Relaxed point defects in Y2VAsO8 (I-4m2)

Each is one defect in a periodic cell, named by the atoms that it adds and removes. Nearby atoms may have rearranged, and its site needn't be the most stable one. Unless it was free, the lattice is the bulk crystal's, which may come from another functional.

F in place of one O atom (As4FO31V4Y8, charge -1), loosely relaxed in r2SCAN:
48
Lattice="0 7.0993 -6.2905 7.0993 0 -6.2905 -7.0993 0 -6.2905" pbc="T T T"
O -0.207 5.76 -16.933
O -1.309 7.098 -14.442
As -0.005 3.575 -14.185
Y -3.564 7.098 -14.112
O 3.516 4.834 -13.706
O -3.575 4.867 -13.644
O 0.024 2.269 -13.112
O 0.004 4.84 -13.063
V 3.528 3.555 -12.574
O -4.843 7.098 -12.082
O -2.237 7.098 -12.04
O 2.481 7.094 -11.99
O -2.252 3.534 -11.476
O 2.216 3.538 -11.477
Y -0.014 3.547 -11.042
As -3.55 7.098 -10.977
As 3.895 7.098 -10.921
O -0.212 1.339 -10.645
O 0.069 5.776 -10.589
O 3.51 1.3 -9.894
O -3.59 5.798 -9.893
V -0.862 0 -9.811
O -3.604 1.335 -9.834
O 3.495 5.761 -9.832
Y -3.572 3.532 -9.429
Y 3.527 3.563 -9.429
O -1.309 3.544 -8.97
O 1.27 3.501 -9.003
O -5.828 3.597 -9.002
O 5.79 3.555 -8.971
O -1.291 7.097 -8.485
F 1.362 0 -8.146
As -0.004 3.522 -7.893
Y 3.535 0 -7.827
O -3.572 2.23 -7.354
O 3.518 2.263 -7.415
O 0.002 2.258 -6.771
O 0.026 4.83 -6.822
Y 0.136 0 -6.304
V 3.528 3.542 -6.282
O 4.931 0.002 -6.1
O -2.252 3.565 -5.186
O 2.216 3.562 -5.186
Y -0.013 3.55 -4.751
O 0.066 1.322 -4.299
V 0.06 0 -3.212
O 1.319 0.002 -2.037
Y 0.047 0 -0.113

F in place of one O atom (As4FO31V4Y8, charge -3), loosely relaxed in r2SCAN:
48
Lattice="0 7.0993 -6.2905 7.0993 0 -6.2905 -7.0993 0 -6.2905" pbc="T T T"
O -0.172 5.767 -16.99
As -0.009 3.595 -14.19
Y 3.556 7.09 -14.1
O -3.581 4.872 -13.658
O 0.016 2.282 -13.138
O 0.009 4.855 -13.066
V 3.524 3.565 -12.57
O 4.95 7.088 -12.41
O -4.824 7.09 -12.082
O 2.529 7.096 -11.983
O -2.251 3.51 -11.445
O 2.204 3.53 -11.448
Y -0.009 3.532 -11.048
As -3.543 7.097 -10.971
O -0.146 1.342 -10.711
O 0.062 5.771 -10.609
O 3.501 1.297 -9.894
O -3.592 5.793 -9.9
V -0.816 0.017 -9.775
O -3.701 1.339 -9.817
O 3.442 5.753 -9.824
Y -3.582 3.507 -9.427
Y 3.519 3.582 -9.431
O -1.312 3.499 -8.974
O 1.265 3.48 -8.997
O -5.835 3.628 -9.001
O 5.787 3.592 -8.97
O 1.307 7.082 -8.28
F 1.351 0.006 -8.15
O -1.33 0.004 -8.119
As -0.011 3.504 -7.899
Y -3.587 0.004 -7.838
O 3.527 2.261 -7.458
O -3.574 4.832 -7.465
O -3.585 2.219 -7.364
O 0.005 2.246 -6.776
O 0.006 4.817 -6.844
Y 0.042 7.098 -6.388
Y 0.146 0.004 -6.274
V 3.525 3.533 -6.281
O -2.224 0.001 -5.732
O -2.249 3.56 -5.155
O 2.2 3.566 -5.17
Y -0.021 3.581 -4.755
As 3.965 0.007 -4.584
O 0.077 1.337 -4.319
V 0.06 0.004 -3.207
O -1.312 0.011 -2.194

F in place of one O atom (As4FO31V4Y8, charge -2, atomic moments summing to 0.9 μB), loosely relaxed in r2SCAN:
48
Lattice="0 7.0993 -6.2905 7.0993 0 -6.2905 -7.0993 0 -6.2905" pbc="T T T"
O -0.14 5.766 -17.01
As -0.01 3.6 -14.199
Y -3.564 7.096 -14.129
Y 3.544 7.098 -14.094
O 3.51 4.827 -13.722
O -3.574 4.867 -13.624
O 0.023 2.279 -13.155
O 0.006 4.846 -13.057
V 3.524 3.562 -12.572
O -4.814 7.097 -12.097
O 2.527 7.09 -11.966
O -2.258 3.521 -11.475
O 2.212 3.539 -11.48
Y -0.018 3.487 -11.052
As -3.549 7.097 -10.966
O -0.131 1.334 -10.725
O 0.074 5.765 -10.582
O 3.501 1.303 -9.888
O -3.597 5.791 -9.889
V -0.808 0.005 -9.755
O -3.697 1.349 -9.808
O 3.413 5.744 -9.806
Y -3.583 3.505 -9.433
Y 3.516 3.588 -9.427
O -1.318 3.503 -8.981
O 1.268 3.467 -9.008
O -5.832 3.634 -9.01
O 5.781 3.592 -8.98
O -1.306 7.098 -8.521
O 1.304 7.097 -8.307
O -1.339 0.004 -8.097
F 1.352 0.004 -8.14
As -0.01 3.498 -7.908
O 3.509 2.267 -7.427
O -3.575 2.231 -7.341
O 0.018 4.82 -6.864
O 0.001 2.254 -6.764
Y 0.033 7.098 -6.365
Y 0.137 0.001 -6.283
V 3.524 3.533 -6.28
O 4.943 0.007 -6.142
O -2.222 0 -5.716
O -2.26 3.57 -5.182
O 2.208 3.559 -5.194
Y -0.019 3.615 -4.76
As 3.965 0.001 -4.576
O 0.074 1.335 -4.291
V 0.066 0 -3.213
